Relaxed structures from a DFT study of these cases:
- HCOOH adsorbed on methylated amorphous SiO2 (a model of SiOCH), with 2.8 Si-CH3 and 1.4 OH per nm²
- the reaction OH* + HCOOH → O2CH* + H2O on methylated amorphous SiO2 (a model of SiOCH), with 2.8 Si-CH3 and 1.4 OH per nm²
- the reaction HCOOH → O2CH* + H* (by O-H scission, opening one of the surface's Si-O bonds) on methylated amorphous SiO2 (a model of SiOCH), with 2.8 Si-CH3 and 1.4 OH per nm²
- the reaction HCOOH → CH2O2(CH3)* (in which the surface's Si-C bond parts, with what it took from the surface in brackets) on methylated amorphous SiO2 (a model of SiOCH), with 2.8 Si-CH3 and 1.4 OH per nm²

They can include metastable forms and reference structures, such as a clean host or a free molecule. Learned potentials proposed many of the starting structures, and made any amorphous part.

A slab (C5H22O58Si29), relaxed in r2SCAN+rVV10 with the first 34 atoms held:
114
Lattice="12.0481 0 0 -0.1842 12.0409 0 0 0 30" pbc="T T F"
H 6.495 8.504 6
H 1.397 2.37 6.221
H 5.891 4.253 6.189
H 11.44 11.547 6.236
O 0.269 11.59 6.618
O 0.771 2.226 6.933
O 8.161 3.645 7.092
H 10.634 4.226 7.212
Si 6.606 3.958 7.436
Si 6.571 8.685 7.449
Si 0.771 0.764 7.654
O 7.192 10.182 7.744
H 2.94 4.14 7.884
Si 9.444 3.98 8.027
O 5.941 2.668 8.148
O 7.549 7.546 8.092
O 5.076 8.57 8.086
O 2.237 0.405 8.21
O 6.488 5.182 8.481
O 9.145 0.083 8.704
O 11.695 0.874 8.784
O 9.067 5.368 8.81
O 3.884 10.753 8.875
O 9.703 2.679 8.951
Si 7.654 6.183 8.968
Si 7.948 10.878 9
Si 3.326 0.06 9.346
Si 10.2 1.178 9.301
Si 4.285 9.267 9.312
O 8.806 9.659 9.647
O 2.968 8.441 9.835
O 6.863 11.426 10.101
O 5.329 9.28 10.562
O 2.308 11.819 10.685
Si 3.018 4.299 9.332
O 3.017 5.894 9.47
O 4.473 1.164 9.663
Si 5.368 2.514 9.67
O 4.386 3.745 9.99
O 1.807 3.6 10.159
O 7.309 6.464 10.516
Si 2.853 7.024 10.582
O 6.537 2.627 10.81
O 10.327 1.085 10.903
Si 9.206 9.483 11.213
O 1.412 6.782 11.293
O 11.731 3.252 11.547
O 10.68 10.038 11.484
O 4.137 7.036 11.586
Si 1.301 3.314 11.672
O 9.027 7.968 11.717
Si 7.098 11.469 11.713
Si 10.467 2.327 11.932
O 9.043 3.156 11.868
Si 4.977 8.401 11.922
Si 7.582 2.413 12.035
Si 7.683 7.091 11.951
Si 2.009 0.291 12.132
O 7.94 0.848 12.057
O 8.174 10.348 12.097
O 1.972 1.928 12.229
O 0.321 11.835 12.345
O 6.418 7.965 12.516
O 1.683 4.569 12.66
O 5.871 11.278 12.749
Si 1.157 6.121 12.759
Si 11.431 10.612 12.795
O 4.004 9.246 12.892
O 8.008 5.959 13.031
O 2.766 11.612 13.233
O 0.271 9.356 13.29
O 10.75 1.815 13.422
O 11.696 6.123 13.36
O 7.072 2.753 13.538
H 9.233 3.889 13.746
O 1.928 7.173 13.745
O 10.403 11.248 13.89
Si 3.354 10.282 13.962
Si 1.131 8.482 14.352
Si 5.967 11.252 14.411
Si 10.317 0.704 14.527
O 9.165 4.274 14.63
Si 8.498 5.767 14.574
H 7.031 9.119 14.748
H 8.269 10.367 14.707
O 8.756 0.99 14.835
O 6.197 0.744 14.937
Si 7.38 1.87 14.913
Si 11.296 6.483 14.939
O 2.265 9.5 14.878
O 9.706 6.806 14.955
O 4.52 10.753 14.956
C 7.268 10.137 15.061
O 3.665 2.154 15.218
H 4.173 1.319 15.261
H 1.82 2.894 15.314
C 2.373 1.95 15.407
H 6.223 5.46 15.424
O 0.057 7.853 15.384
O 1.854 0.883 15.647
H 11.458 4.159 15.748
C 7.094 6.045 15.723
H 6.814 7.1 15.7
H 0.064 0.827 15.865
O 11.139 0.907 15.888
H 0.877 5.109 16.108
C 11.832 5.132 16.068
H 7.261 10.173 16.153
C 7.232 2.773 16.499
H 6.318 3.366 16.538
H 8.086 3.411 16.703
H 7.348 5.794 16.753
H 11.478 5.316 17.085
H 7.168 2.016 17.285

A slab (C5H22O58Si29), relaxed in r2SCAN+rVV10 with the first 34 atoms held:
114
Lattice="12.0481 0 0 -0.1842 12.0409 0 0 0 30" pbc="T T F"
H 6.495 8.504 6
H 1.397 2.37 6.221
H 5.891 4.253 6.189
H 11.44 11.547 6.236
O 0.269 11.59 6.618
O 0.771 2.226 6.933
O 8.161 3.645 7.092
H 10.634 4.226 7.212
Si 6.606 3.958 7.436
Si 6.571 8.685 7.449
Si 0.771 0.764 7.654
O 7.192 10.182 7.744
H 2.94 4.14 7.884
Si 9.444 3.98 8.027
O 5.941 2.668 8.148
O 7.549 7.546 8.092
O 5.076 8.57 8.086
O 2.237 0.405 8.21
O 6.488 5.182 8.481
O 9.145 0.083 8.704
O 11.695 0.874 8.784
O 9.067 5.368 8.81
O 3.884 10.753 8.875
O 9.703 2.679 8.951
Si 7.654 6.183 8.968
Si 7.948 10.878 9
Si 3.326 0.06 9.346
Si 10.2 1.178 9.301
Si 4.285 9.267 9.312
O 8.806 9.659 9.647
O 2.968 8.441 9.835
O 6.863 11.426 10.101
O 5.329 9.28 10.562
O 2.308 11.819 10.685
Si 3.01 4.297 9.332
O 3.01 5.892 9.471
O 4.473 1.163 9.662
Si 5.363 2.516 9.666
O 4.378 3.743 9.991
O 1.796 3.597 10.153
O 7.309 6.465 10.515
Si 2.852 7.024 10.582
O 6.538 2.631 10.796
O 10.32 1.084 10.904
Si 9.21 9.48 11.211
O 1.409 6.793 11.29
O 10.693 10.02 11.474
O 11.73 3.247 11.56
O 4.137 7.034 11.584
Si 1.301 3.311 11.671
O 9.025 7.968 11.715
Si 7.11 11.469 11.71
Si 10.46 2.328 11.931
O 9.04 3.16 11.857
Si 4.978 8.398 11.921
Si 7.576 2.428 12.025
Si 7.681 7.091 11.953
Si 2.002 0.29 12.133
O 7.92 0.858 12.074
O 8.194 10.362 12.091
O 1.973 1.925 12.216
O 0.311 11.834 12.341
O 6.416 7.963 12.516
O 1.69 4.574 12.644
O 5.868 11.257 12.729
Si 1.16 6.121 12.752
Si 11.425 10.607 12.788
O 3.986 9.247 12.874
O 8.02 5.952 13.022
O 0.27 9.366 13.31
O 2.737 11.607 13.258
O 10.721 1.81 13.427
O 11.698 6.12 13.351
O 7.057 2.795 13.517
O 1.926 7.173 13.743
H 9.224 3.882 13.758
O 10.371 11.235 13.864
Si 3.345 10.269 13.956
Si 1.129 8.475 14.358
Si 5.923 11.308 14.369
Si 10.262 0.674 14.489
O 9.149 4.265 14.642
Si 8.487 5.766 14.574
O 8.729 1.045 14.849
O 6.16 0.784 14.884
Si 7.336 1.906 14.89
Si 11.302 6.468 14.931
O 2.272 9.485 14.892
O 7.141 10.398 14.922
O 4.526 10.724 14.949
O 9.712 6.785 14.958
H 6.21 5.486 15.399
O 0.058 7.838 15.39
H 6.807 7.133 15.647
H 11.441 4.149 15.705
C 7.078 6.075 15.698
O 11.176 0.732 15.827
C 11.842 5.104 16.042
H 0.885 5.045 16.056
H 8.887 8.828 16.059
C 7.277 10.197 16.339
H 11.054 1.48 16.414
H 9.399 10.495 16.365
C 7.159 2.799 16.482
H 6.232 3.372 16.514
H 5.483 9.521 16.598
C 8.673 9.729 16.634
H 7.991 3.461 16.699
H 7.311 5.855 16.741
O 6.38 9.214 16.782
H 7.062 11.156 16.838
H 11.508 5.285 17.066
H 7.099 2.039 17.265
H 8.767 9.51 17.697

A slab (C5H22O58Si29), relaxed in r2SCAN+rVV10 with the first 34 atoms held:
114
Lattice="12.0481 0 0 -0.1842 12.0409 0 0 0 30" pbc="T T F"
H 6.495 8.504 6
H 1.397 2.37 6.221
H 5.891 4.253 6.189
H 11.44 11.547 6.236
O 0.269 11.59 6.618
O 0.771 2.226 6.933
O 8.161 3.645 7.092
H 10.634 4.226 7.212
Si 6.606 3.958 7.436
Si 6.571 8.685 7.449
Si 0.771 0.764 7.654
O 7.192 10.182 7.744
H 2.94 4.14 7.884
Si 9.444 3.98 8.027
O 5.941 2.668 8.148
O 7.549 7.546 8.092
O 5.076 8.57 8.086
O 2.237 0.405 8.21
O 6.488 5.182 8.481
O 9.145 0.083 8.704
O 11.695 0.874 8.784
O 9.067 5.368 8.81
O 3.884 10.753 8.875
O 9.703 2.679 8.951
Si 7.654 6.183 8.968
Si 7.948 10.878 9
Si 3.326 0.06 9.346
Si 10.2 1.178 9.301
Si 4.285 9.267 9.312
O 8.806 9.659 9.647
O 2.968 8.441 9.835
O 6.863 11.426 10.101
O 5.329 9.28 10.562
O 2.308 11.819 10.685
Si 3.016 4.297 9.332
O 3.02 5.892 9.472
O 4.475 1.162 9.662
Si 5.368 2.513 9.671
O 4.383 3.742 9.991
O 1.801 3.599 10.151
O 7.31 6.46 10.516
Si 2.849 7.024 10.581
O 6.537 2.625 10.811
O 10.323 1.084 10.903
Si 9.202 9.483 11.215
O 1.406 6.79 11.285
O 11.728 3.25 11.547
O 10.675 10.035 11.493
O 4.131 7.04 11.59
Si 1.299 3.313 11.667
O 9.027 7.966 11.715
Si 7.093 11.47 11.713
Si 10.467 2.323 11.935
O 9.042 3.152 11.873
Si 4.982 8.397 11.92
Si 7.58 2.412 12.039
Si 7.687 7.085 11.95
Si 2.001 0.295 12.128
O 7.936 0.845 12.062
O 8.163 10.343 12.097
O 1.974 1.929 12.214
O 0.311 11.839 12.337
O 6.421 7.957 12.514
O 1.687 4.574 12.641
Si 1.155 6.119 12.749
O 5.857 11.286 12.745
Si 11.431 10.615 12.8
O 4.03 9.247 12.909
O 8.015 5.957 13.033
O 2.747 11.597 13.226
O 0.281 9.366 13.298
O 10.752 1.81 13.423
O 11.696 6.122 13.354
O 7.068 2.754 13.54
O 1.928 7.171 13.734
H 9.23 3.882 13.75
O 10.405 11.246 13.898
Si 3.342 10.279 13.951
Si 1.133 8.474 14.35
Si 5.959 11.27 14.403
Si 10.32 0.704 14.533
O 9.158 4.266 14.634
Si 8.504 5.763 14.577
H 7 9.112 14.703
H 8.241 10.359 14.72
O 8.762 1.004 14.839
O 6.216 0.741 14.947
Si 7.383 1.875 14.918
Si 11.305 6.47 14.938
O 2.281 9.478 14.883
O 9.714 6.795 14.961
C 7.232 10.121 15.048
O 4.495 10.787 14.965
H 6.219 5.493 15.419
O 0.063 7.843 15.384
C 7.101 6.057 15.724
H 6.843 7.118 15.71
H 11.427 4.153 15.765
O 1.74 0.29 15.949
H 0.034 0.66 15.925
O 11.133 0.896 15.9
H 0.889 5.044 16.042
C 11.846 5.115 16.057
H 7.205 10.129 16.14
H 3.848 11.88 16.267
C 7.234 2.782 16.504
H 6.34 3.405 16.529
H 8.105 3.392 16.724
H 7.348 5.792 16.753
C 2.424 0.623 16.894
O 3.704 0.359 17.039
H 11.546 5.327 17.085
H 7.128 2.026 17.286
H 2.039 1.193 17.75

A slab (C5H22O58Si29), relaxed in r2SCAN+rVV10 with the first 34 atoms held:
114
Lattice="12.0481 0 0 -0.1842 12.0409 0 0 0 30" pbc="T T F"
H 6.495 8.504 6
H 1.397 2.37 6.221
H 5.891 4.253 6.189
H 11.44 11.547 6.236
O 0.269 11.59 6.618
O 0.771 2.226 6.933
O 8.161 3.645 7.092
H 10.634 4.226 7.212
Si 6.606 3.958 7.436
Si 6.571 8.685 7.449
Si 0.771 0.764 7.654
O 7.192 10.182 7.744
H 2.94 4.14 7.884
Si 9.444 3.98 8.027
O 5.941 2.668 8.148
O 7.549 7.546 8.092
O 5.076 8.57 8.086
O 2.237 0.405 8.21
O 6.488 5.182 8.481
O 9.145 0.083 8.704
O 11.695 0.874 8.784
O 9.067 5.368 8.81
O 3.884 10.753 8.875
O 9.703 2.679 8.951
Si 7.654 6.183 8.968
Si 7.948 10.878 9
Si 3.326 0.06 9.346
Si 10.2 1.178 9.301
Si 4.285 9.267 9.312
O 8.806 9.659 9.647
O 2.968 8.441 9.835
O 6.863 11.426 10.101
O 5.329 9.28 10.562
O 2.308 11.819 10.685
Si 3.009 4.298 9.331
O 3.012 5.893 9.466
O 4.472 1.163 9.662
Si 5.36 2.517 9.662
O 4.376 3.744 9.99
O 1.796 3.598 10.152
O 7.31 6.469 10.514
Si 2.856 7.023 10.579
O 6.541 2.639 10.783
O 10.319 1.084 10.906
Si 9.218 9.487 11.209
O 1.412 6.791 11.286
O 10.702 10.026 11.473
O 11.736 3.246 11.562
O 4.143 7.031 11.579
Si 1.308 3.31 11.672
O 9.028 7.975 11.717
Si 7.105 11.466 11.715
O 9.041 3.165 11.837
Si 10.459 2.335 11.925
Si 7.685 7.097 11.949
Si 4.979 8.4 11.922
Si 7.574 2.439 12.012
Si 2.01 0.288 12.138
O 7.897 0.865 12.084
O 8.21 10.376 12.089
O 1.98 1.924 12.217
O 0.316 11.84 12.356
O 6.419 7.963 12.519
O 1.696 4.574 12.644
Si 1.164 6.121 12.748
O 5.88 11.212 12.739
Si 11.418 10.618 12.794
O 3.977 9.236 12.874
O 8.031 5.953 13.013
O 11.703 6.113 13.349
O 0.243 9.371 13.333
O 2.747 11.603 13.258
O 10.703 1.831 13.43
O 7.065 2.843 13.496
O 1.922 7.18 13.737
H 9.194 3.852 13.793
O 10.35 11.256 13.855
Si 3.355 10.265 13.963
Si 1.125 8.479 14.361
Si 5.921 11.312 14.385
Si 10.232 0.692 14.482
Si 8.495 5.768 14.562
O 9.137 4.264 14.664
O 6.113 0.822 14.783
O 8.702 1.077 14.856
Si 7.291 1.928 14.862
Si 11.315 6.456 14.93
O 2.266 9.491 14.89
O 7.176 10.455 14.942
O 9.725 6.773 14.955
O 4.538 10.704 14.953
H 6.211 5.517 15.404
O 0.065 7.826 15.396
H 6.791 7.176 15.522
H 11.445 4.135 15.694
C 7.074 6.129 15.667
O 11.128 0.732 15.836
H 8.822 8.667 15.883
H 0.894 5.023 16.047
C 11.851 5.086 16.036
H 9.522 10.247 16.205
C 7.385 10.205 16.339
H 11.08 1.523 16.376
H 6.151 3.397 16.448
C 7.072 2.813 16.453
C 8.732 9.554 16.503
H 7.903 3.466 16.706
H 7.302 5.983 16.724
H 6.569 9.57 16.696
H 8.071 11.908 16.905
H 11.52 5.265 17.061
O 7.278 11.389 17.088
H 6.962 2.049 17.226
H 8.881 9.281 17.549

A slab (C5H22O58Si29), relaxed in r2SCAN+rVV10 with the first 34 atoms held:
114
Lattice="12.0481 0 0 -0.1842 12.0409 0 0 0 30" pbc="T T F"
H 6.495 8.504 6
H 1.397 2.37 6.221
H 5.891 4.253 6.189
H 11.44 11.547 6.236
O 0.269 11.59 6.618
O 0.771 2.226 6.933
O 8.161 3.645 7.092
H 10.634 4.226 7.212
Si 6.606 3.958 7.436
Si 6.571 8.685 7.449
Si 0.771 0.764 7.654
O 7.192 10.182 7.744
H 2.94 4.14 7.884
Si 9.444 3.98 8.027
O 5.941 2.668 8.148
O 7.549 7.546 8.092
O 5.076 8.57 8.086
O 2.237 0.405 8.21
O 6.488 5.182 8.481
O 9.145 0.083 8.704
O 11.695 0.874 8.784
O 9.067 5.368 8.81
O 3.884 10.753 8.875
O 9.703 2.679 8.951
Si 7.654 6.183 8.968
Si 7.948 10.878 9
Si 3.326 0.06 9.346
Si 10.2 1.178 9.301
Si 4.285 9.267 9.312
O 8.806 9.659 9.647
O 2.968 8.441 9.835
O 6.863 11.426 10.101
O 5.329 9.28 10.562
O 2.308 11.819 10.685
Si 3.015 4.296 9.331
O 3.01 5.891 9.47
O 4.474 1.164 9.662
Si 5.368 2.515 9.671
O 4.384 3.745 9.99
O 1.802 3.594 10.149
O 7.307 6.465 10.517
Si 2.85 7.023 10.58
O 6.538 2.632 10.811
O 10.328 1.087 10.904
Si 9.205 9.481 11.21
O 1.41 6.793 11.293
O 11.731 3.259 11.547
O 10.688 10.018 11.469
O 4.137 7.033 11.583
Si 1.302 3.311 11.666
O 9.019 7.969 11.722
Si 7.096 11.469 11.713
Si 10.473 2.328 11.934
O 9.047 3.155 11.873
Si 4.968 8.403 11.918
Si 7.584 2.415 12.036
Si 7.673 7.095 11.952
Si 2.006 0.291 12.134
O 7.935 0.849 12.055
O 8.181 10.354 12.094
O 1.967 1.924 12.212
O 0.316 11.823 12.336
O 6.409 7.97 12.518
O 1.698 4.57 12.639
O 5.866 11.269 12.743
Si 1.167 6.114 12.754
Si 11.435 10.595 12.779
O 3.977 9.249 12.87
O 7.998 5.971 13.041
O 0.27 9.341 13.288
O 2.74 11.615 13.259
O 10.769 1.809 13.421
O 11.709 6.113 13.363
O 7.085 2.759 13.541
H 9.219 3.898 13.74
O 1.938 7.164 13.744
O 10.388 11.212 13.87
Si 3.354 10.282 13.959
Si 1.143 8.473 14.343
Si 5.959 11.255 14.408
Si 10.335 0.682 14.498
O 9.189 4.296 14.62
Si 8.511 5.782 14.575
H 7.05 9.118 14.731
H 8.263 10.395 14.671
O 8.776 0.984 14.81
O 6.224 0.733 14.931
Si 7.394 1.855 14.904
Si 11.31 6.465 14.939
O 9.722 6.825 14.948
O 2.266 9.496 14.88
C 7.274 10.139 15.043
O 4.532 10.715 14.95
O 0.071 7.844 15.384
H 6.248 5.483 15.463
C 7.127 6.062 15.749
H 6.85 7.118 15.737
O 11.253 0.851 15.805
H 11.44 4.155 15.788
H 9.89 9.294 16.034
H 0.874 5.074 16.113
C 11.83 5.128 16.084
H 7.273 10.178 16.136
H 11.353 0.053 16.353
C 7.28 2.763 16.493
H 6.382 3.379 16.54
H 8.152 3.379 16.689
H 7.4 5.803 16.772
C 10.435 9.489 16.962
H 11.486 5.345 17.098
O 11.066 10.487 17.212
H 7.201 2.008 17.28
O 10.3 8.469 17.81
H 10.816 8.688 18.602

A slab (C5H22O58Si29), relaxed in r2SCAN+rVV10 with the first 34 atoms held:
114
Lattice="12.0481 0 0 -0.1842 12.0409 0 0 0 30" pbc="T T F"
H 6.495 8.504 6
H 1.397 2.37 6.221
H 5.891 4.253 6.189
H 11.44 11.547 6.236
O 0.269 11.59 6.618
O 0.771 2.226 6.933
O 8.161 3.645 7.092
H 10.634 4.226 7.212
Si 6.606 3.958 7.436
Si 6.571 8.685 7.449
Si 0.771 0.764 7.654
O 7.192 10.182 7.744
H 2.94 4.14 7.884
Si 9.444 3.98 8.027
O 5.941 2.668 8.148
O 7.549 7.546 8.092
O 5.076 8.57 8.086
O 2.237 0.405 8.21
O 6.488 5.182 8.481
O 9.145 0.083 8.704
O 11.695 0.874 8.784
O 9.067 5.368 8.81
O 3.884 10.753 8.875
O 9.703 2.679 8.951
Si 7.654 6.183 8.968
Si 7.948 10.878 9
Si 3.326 0.06 9.346
Si 10.2 1.178 9.301
Si 4.285 9.267 9.312
O 8.806 9.659 9.647
O 2.968 8.441 9.835
O 6.863 11.426 10.101
O 5.329 9.28 10.562
O 2.308 11.819 10.685
Si 3.017 4.3 9.331
O 3.017 5.894 9.466
O 4.474 1.163 9.663
Si 5.366 2.514 9.669
O 4.384 3.745 9.99
O 1.804 3.603 10.158
O 7.311 6.464 10.516
Si 2.855 7.023 10.58
O 6.54 2.628 10.803
O 10.329 1.085 10.903
Si 9.206 9.482 11.212
O 1.415 6.785 11.291
O 10.684 10.031 11.478
O 11.735 3.249 11.555
O 4.141 7.033 11.582
Si 1.307 3.313 11.673
O 9.027 7.968 11.718
Si 7.101 11.474 11.712
Si 10.467 2.33 11.928
O 9.047 3.163 11.856
Si 4.98 8.396 11.921
Si 7.586 2.419 12.025
Si 7.685 7.086 11.952
Si 2.008 0.291 12.135
O 7.946 0.854 12.051
O 8.178 10.353 12.096
O 1.982 1.929 12.223
O 0.312 11.844 12.339
O 6.423 7.964 12.516
O 1.684 4.571 12.658
O 5.873 11.291 12.749
Si 1.16 6.123 12.756
Si 11.437 10.609 12.784
O 4.008 9.241 12.892
O 8.019 5.953 13.027
O 2.741 11.59 13.239
O 11.695 6.13 13.35
O 0.281 9.363 13.291
O 10.732 1.815 13.425
O 7.081 2.766 13.525
H 9.228 3.888 13.739
O 1.927 7.174 13.744
O 10.392 11.234 13.875
Si 3.357 10.273 13.963
Si 1.134 8.481 14.354
Si 5.961 11.267 14.41
Si 10.287 0.679 14.491
O 9.175 4.266 14.627
Si 8.492 5.758 14.576
H 8.268 10.38 14.702
O 8.736 0.996 14.823
H 7.023 9.142 14.774
O 6.179 0.767 14.933
Si 7.366 1.896 14.904
Si 11.294 6.485 14.928
O 2.272 9.491 14.888
O 4.398 3.709 15.004
O 9.702 6.795 14.961
O 4.524 10.748 14.952
C 3.445 2.982 15.135
H 2.4 3.324 15.105
C 7.269 10.165 15.068
H 4.427 1.373 15.286
O 3.492 1.67 15.332
H 6.222 5.411 15.413
O 0.05 7.855 15.379
H 11.536 4.153 15.649
H 6.769 7.073 15.648
C 7.075 6.026 15.706
O 11.195 0.758 15.828
C 11.848 5.122 16.04
H 0.889 5.143 16.125
H 7.269 10.215 16.159
H 11.081 1.512 16.408
C 7.26 2.773 16.509
H 6.361 3.387 16.557
H 8.13 3.39 16.715
H 7.326 5.814 16.746
H 11.438 5.244 17.045
H 7.185 2.002 17.281

A slab (C4H20O56Si29), relaxed in r2SCAN+rVV10 with the first 34 atoms held:
109
Lattice="12.0481 0 0 -0.1842 12.0409 0 0 0 30" pbc="T T F"
H 6.495 8.504 6
H 1.397 2.37 6.221
H 5.891 4.253 6.189
H 11.44 11.547 6.236
O 0.269 11.59 6.618
O 0.771 2.226 6.933
O 8.161 3.645 7.092
H 10.634 4.226 7.212
Si 6.606 3.958 7.436
Si 6.571 8.685 7.449
Si 0.771 0.764 7.654
O 7.192 10.182 7.744
H 2.94 4.14 7.884
Si 9.444 3.98 8.027
O 5.941 2.668 8.148
O 7.549 7.546 8.092
O 5.076 8.57 8.086
O 2.237 0.405 8.21
O 6.488 5.182 8.481
O 9.145 0.083 8.704
O 11.695 0.874 8.784
O 9.067 5.368 8.81
O 3.884 10.753 8.875
O 9.703 2.679 8.951
Si 7.654 6.183 8.968
Si 7.948 10.878 9
Si 3.326 0.06 9.346
Si 10.2 1.178 9.301
Si 4.285 9.267 9.312
O 8.806 9.659 9.647
O 2.968 8.441 9.835
O 6.863 11.426 10.101
O 5.329 9.28 10.562
O 2.308 11.819 10.685
Si 3.015 4.298 9.331
O 3.013 5.893 9.468
O 4.473 1.163 9.661
Si 5.366 2.514 9.669
O 4.383 3.744 9.99
O 1.801 3.6 10.151
O 7.307 6.462 10.517
Si 2.85 7.023 10.58
O 6.536 2.623 10.808
O 10.323 1.087 10.904
Si 9.205 9.481 11.211
O 1.407 6.792 11.287
O 11.726 3.26 11.543
O 10.684 10.026 11.476
O 4.136 7.032 11.583
Si 1.298 3.315 11.667
O 9.02 7.968 11.719
Si 7.093 11.465 11.714
Si 10.465 2.334 11.927
O 9.038 3.156 11.869
Si 4.968 8.401 11.919
Si 7.577 2.411 12.035
Si 7.676 7.091 11.952
Si 2.007 0.293 12.134
O 7.932 0.845 12.07
O 8.179 10.352 12.095
O 1.966 1.928 12.213
O 0.316 11.831 12.335
O 6.409 7.964 12.517
O 1.683 4.576 12.644
O 5.863 11.261 12.741
Si 1.156 6.124 12.751
Si 11.434 10.604 12.783
O 3.976 9.247 12.869
O 8.006 5.963 13.035
O 0.268 9.353 13.293
O 2.74 11.616 13.259
O 10.754 1.818 13.418
O 11.694 6.129 13.352
O 7.07 2.763 13.536
H 9.199 3.882 13.75
O 1.927 7.172 13.741
O 10.391 11.239 13.871
Si 3.354 10.28 13.959
Si 1.134 8.48 14.352
Si 5.965 11.242 14.406
Si 10.316 0.688 14.493
O 9.161 4.275 14.632
Si 8.498 5.772 14.577
H 7.072 9.116 14.695
H 8.281 10.39 14.727
O 6.228 0.725 14.921
O 8.782 1.038 14.858
Si 7.369 1.871 14.907
Si 11.302 6.481 14.932
O 2.265 9.498 14.881
O 4.533 10.711 14.949
O 9.711 6.801 14.963
C 7.276 10.128 15.046
H 6.225 5.469 15.431
O 0.063 7.847 15.387
H 11.411 4.167 15.724
C 7.093 6.06 15.724
H 6.81 7.114 15.683
O 11.256 0.75 15.81
H 0.883 5.032 16.023
C 11.842 5.115 16.043
H 7.239 10.127 16.138
H 11.162 1.503 16.395
C 7.199 2.78 16.491
H 6.272 3.353 16.521
H 8.033 3.442 16.701
H 7.344 5.826 16.758
H 11.544 5.313 17.075
H 7.139 2.026 17.28

A slab (C5H20O57Si29), relaxed in r2SCAN+rVV10 with the first 34 atoms held:
111
Lattice="12.0481 0 0 -0.1842 12.0409 0 0 0 30" pbc="T T F"
H 6.495 8.504 6
H 1.397 2.37 6.221
H 5.891 4.253 6.189
H 11.44 11.547 6.236
O 0.269 11.59 6.618
O 0.771 2.226 6.933
O 8.161 3.645 7.092
H 10.634 4.226 7.212
Si 6.606 3.958 7.436
Si 6.571 8.685 7.449
Si 0.771 0.764 7.654
O 7.192 10.182 7.744
H 2.94 4.14 7.884
Si 9.444 3.98 8.027
O 5.941 2.668 8.148
O 7.549 7.546 8.092
O 5.076 8.57 8.086
O 2.237 0.405 8.21
O 6.488 5.182 8.481
O 9.145 0.083 8.704
O 11.695 0.874 8.784
O 9.067 5.368 8.81
O 3.884 10.753 8.875
O 9.703 2.679 8.951
Si 7.654 6.183 8.968
Si 7.948 10.878 9
Si 3.326 0.06 9.346
Si 10.2 1.178 9.301
Si 4.285 9.267 9.312
O 8.806 9.659 9.647
O 2.968 8.441 9.835
O 6.863 11.426 10.101
O 5.329 9.28 10.562
O 2.308 11.819 10.685
Si 3.013 4.296 9.332
O 3.005 5.891 9.467
O 4.475 1.164 9.66
Si 5.365 2.515 9.667
O 4.383 3.746 9.99
O 1.804 3.592 10.154
O 7.307 6.46 10.516
Si 2.85 7.023 10.58
O 6.541 2.63 10.801
O 10.323 1.089 10.906
Si 9.202 9.48 11.213
O 1.409 6.791 11.292
O 10.68 10.021 11.491
O 11.732 3.259 11.552
O 4.14 7.028 11.577
Si 1.307 3.308 11.672
O 9.018 7.967 11.718
Si 7.089 11.465 11.714
Si 10.472 2.334 11.928
O 9.043 3.152 11.882
Si 4.969 8.399 11.92
Si 7.575 2.413 12.031
Si 7.675 7.09 11.951
Si 2.006 0.284 12.138
O 7.929 0.848 12.062
O 8.178 10.355 12.096
O 1.968 1.921 12.22
O 0.31 11.824 12.304
O 6.412 7.963 12.517
O 1.691 4.571 12.645
O 5.861 11.264 12.743
Si 1.158 6.116 12.753
Si 11.447 10.601 12.788
O 3.985 9.232 12.883
O 8.005 5.96 13.032
O 2.757 11.589 13.228
O 0.275 9.351 13.302
O 10.766 1.813 13.425
O 11.696 6.119 13.353
O 7.055 2.767 13.527
H 9.202 3.889 13.73
O 1.928 7.161 13.746
O 10.4 11.233 13.888
Si 3.35 10.271 13.964
Si 1.138 8.47 14.357
Si 5.949 11.25 14.409
Si 10.266 0.684 14.457
O 9.16 4.268 14.618
Si 8.499 5.765 14.573
H 8.264 10.366 14.695
O 8.739 1.006 14.808
H 7.027 9.122 14.755
O 6.194 0.737 14.919
Si 7.344 1.873 14.895
Si 11.302 6.47 14.934
O 2.273 9.478 14.89
O 9.711 6.794 14.961
O 4.526 10.708 14.955
C 7.264 10.143 15.056
O 1.049 0.245 15.287
H 6.226 5.46 15.426
O 0.06 7.84 15.388
H 11.424 4.152 15.734
C 7.095 6.046 15.723
H 6.813 7.101 15.691
O 11.034 0.886 15.922
C 0.281 0.62 16.128
H 0.879 5.044 16.055
C 11.836 5.109 16.051
H 7.262 10.187 16.148
C 7.225 2.769 16.489
H 6.311 3.36 16.546
H 8.08 3.409 16.684
H 7.348 5.803 16.756
H 11.515 5.303 17.077
H 0.551 0.795 17.178
H 7.171 2.007 17.27
